Relaxed structures: P6/mmm AlB2(0001) on Fm-3m Cu(111)

3 cells of AlB2(0001) on 4 of Cu(111), with [01-10] along [10-1]; the film is strained by −2.5% and −2.5% in the plane and +0.4% along its normal. The learned potential PET-MAD placed the film on the substrate, for up to three pairs of terminations. DFT then relaxed up to 6 Å on each side of the interface, with the rest of the substrate held and the rest of the film rigid, and the same atoms of each slab alone.

The interface (12 Al, 24 B and 24 Cu atoms), relaxed in r2SCAN+rVV10:
60
Lattice="5.0479 0 0 -2.5239 4.3716 0 0 0 38.4" pbc="T T F"
Cu 1.262 0.724 7.402
Cu 3.787 0.724 7.402
Cu 0.001 2.909 7.402
Cu 2.525 2.909 7.402
Cu 0 1.452 9.429
Cu 2.524 1.452 9.429
Cu -1.262 3.638 9.429
Cu 1.262 3.638 9.429
Cu 0.005 0.002 11.462
Cu 2.529 0.002 11.462
Cu -1.257 2.188 11.462
Cu 1.267 2.188 11.462
Cu 1.273 0.725 13.516
Cu 3.8 0.725 13.495
Cu 0.003 2.915 13.51
Cu 2.534 2.91 13.513
Cu 1.253 3.651 15.544
Cu 2.556 1.438 15.552
Cu -0.004 1.468 15.551
Cu -1.28 3.646 15.596
Cu 1.336 2.17 17.501
Cu 4.966 0.062 17.64
Cu -1.244 2.214 17.723
Cu -0.048 4.324 17.684
Al 3.327 0.867 19.721
Al 0.697 2.344 19.709
Al -1.706 3.753 19.714
B -0.063 0.858 21.372
B 1.617 0.865 21.365
B -0.907 2.318 21.384
B 2.453 2.318 21.366
B -0.064 3.777 21.378
B 1.619 3.774 21.367
Al 3.301 0.86 22.995
Al 0.78 2.318 22.996
Al -1.749 3.776 22.996
B -0.063 0.861 24.61
B 1.62 0.861 24.61
B -0.904 2.318 24.61
B 2.461 2.318 24.61
B -0.063 3.776 24.61
B 1.62 3.776 24.61
Al 3.302 0.861 26.249
Al 0.778 2.318 26.249
Al -1.746 3.776 26.249
B -0.058 0.861 27.85
B 1.626 0.861 27.849
B -0.898 2.318 27.849
B 2.466 2.319 27.85
B -0.058 3.776 27.85
B 1.626 3.775 27.849
Al 3.311 0.863 29.585
Al 0.787 2.32 29.585
Al -1.737 3.777 29.585
B -0.05 0.864 31.1
B 1.632 0.864 31.101
B -0.892 2.321 31.101
B 2.474 2.321 31.1
B -0.05 3.778 31.1
B 1.632 3.778 31.101

The strained slab of P6/mmm AlB2(0001) alone (12 Al and 24 B atoms), relaxed in r2SCAN+rVV10:
36
Lattice="5.0479 0 0 -2.5239 4.3716 0 0 0 25.6" pbc="T T F"
Al 3.297 0.857 7.111
Al 0.773 2.314 7.111
Al -1.751 3.771 7.111
B -0.071 0.853 8.846
B 1.614 0.857 8.846
B -0.91 2.314 8.846
B 2.453 2.31 8.846
B -0.071 3.767 8.846
B 1.614 3.772 8.846
Al 3.295 0.854 10.451
Al 0.771 2.312 10.451
Al -1.753 3.769 10.451
B -0.071 0.854 12.071
B 1.611 0.854 12.071
B -0.913 2.311 12.071
B 2.453 2.311 12.071
B -0.071 3.768 12.071
B 1.611 3.768 12.071
Al 3.294 0.854 13.709
Al 0.77 2.311 13.709
Al -1.754 3.768 13.709
B -0.066 0.854 15.31
B 1.618 0.853 15.31
B -0.906 2.311 15.31
B 2.458 2.311 15.31
B -0.066 3.768 15.31
B 1.618 3.768 15.31
Al 3.302 0.855 17.045
Al 0.778 2.312 17.045
Al -1.745 3.77 17.045
B -0.059 0.856 18.56
B 1.624 0.856 18.561
B -0.9 2.313 18.561
B 2.465 2.313 18.56
B -0.059 3.771 18.56
B 1.624 3.771 18.561

The interface (12 Al, 24 B and 24 Cu atoms), relaxed in r2SCAN+rVV10:
60
Lattice="5.0479 0 0 -2.5239 4.3716 0 0 0 38.4" pbc="T T F"
Cu 1.262 0.724 7.436
Cu 3.787 0.724 7.436
Cu 0.001 2.909 7.436
Cu 2.525 2.909 7.436
Cu 0 1.452 9.463
Cu 2.524 1.452 9.463
Cu -1.262 3.638 9.463
Cu 1.262 3.638 9.463
Cu 0.005 0.002 11.496
Cu 2.529 0.002 11.496
Cu -1.257 2.188 11.496
Cu 1.267 2.188 11.496
Cu 1.274 0.726 13.541
Cu 3.804 0.729 13.543
Cu 0.014 2.915 13.541
Cu 2.536 2.909 13.541
Cu 0.017 1.463 15.602
Cu 2.538 1.45 15.595
Cu -1.256 3.643 15.592
Cu 1.275 3.644 15.597
Cu 2.53 0.001 17.627
Cu -1.244 2.206 17.647
Cu 5.035 0.01 17.652
Cu 1.283 2.173 17.655
B 0.012 1.447 19.517
B 2.535 2.905 19.515
B 1.7 1.425 19.583
B -0.824 2.916 19.588
B 1.671 4.357 19.584
B 0.011 4.362 19.689
Al 3.382 1.458 21.057
Al 0.859 2.888 21.055
Al -1.689 4.359 21.055
B 0.01 1.441 22.738
B 1.692 1.444 22.739
B -0.831 2.9 22.738
B 2.532 2.899 22.738
B 0.009 4.356 22.735
B 1.693 4.357 22.739
Al 3.375 1.443 24.344
Al 0.851 2.9 24.344
Al -1.673 4.357 24.344
B 0.01 1.443 25.983
B 1.693 1.443 25.983
B -0.831 2.9 25.983
B 2.534 2.9 25.983
B 0.01 4.357 25.983
B 1.693 4.357 25.983
Al 3.374 1.444 27.61
Al 0.85 2.901 27.61
Al -1.674 4.359 27.61
B 0.012 1.442 29.205
B 1.696 1.442 29.205
B -0.828 2.9 29.205
B 2.536 2.9 29.205
B 0.012 4.357 29.205
B 1.696 4.357 29.205
Al 3.378 1.447 31.012
Al 0.854 2.904 31.012
Al -1.67 4.361 31.012

The strained slab of P6/mmm AlB2(0001) alone (12 Al and 24 B atoms), relaxed in r2SCAN+rVV10:
36
Lattice="5.0479 0 0 -2.5239 4.3716 0 0 0 25.6" pbc="T T F"
B 0.013 1.429 7.064
B 1.705 1.445 7.064
B -0.819 2.902 7.064
B 2.537 2.886 7.064
B 0.013 4.344 7.064
B 1.705 4.359 7.064
Al 3.382 1.437 8.57
Al 0.858 2.894 8.57
Al -1.666 4.352 8.57
B 0.012 1.44 10.3
B 1.696 1.442 10.3
B -0.827 2.899 10.3
B 2.537 2.897 10.3
B 0.012 4.354 10.3
B 1.696 4.356 10.3
Al 3.376 1.443 11.892
Al 0.852 2.9 11.892
Al -1.672 4.358 11.892
B 0.01 1.443 13.531
B 1.693 1.443 13.531
B -0.831 2.9 13.531
B 2.534 2.9 13.531
B 0.01 4.358 13.531
B 1.693 4.358 13.531
Al 3.374 1.444 15.158
Al 0.85 2.902 15.158
Al -1.674 4.359 15.158
B 0.012 1.442 16.753
B 1.696 1.442 16.753
B -0.828 2.9 16.753
B 2.536 2.9 16.753
B 0.012 4.357 16.753
B 1.696 4.357 16.753
Al 3.378 1.447 18.56
Al 0.854 2.904 18.56
Al -1.67 4.361 18.56
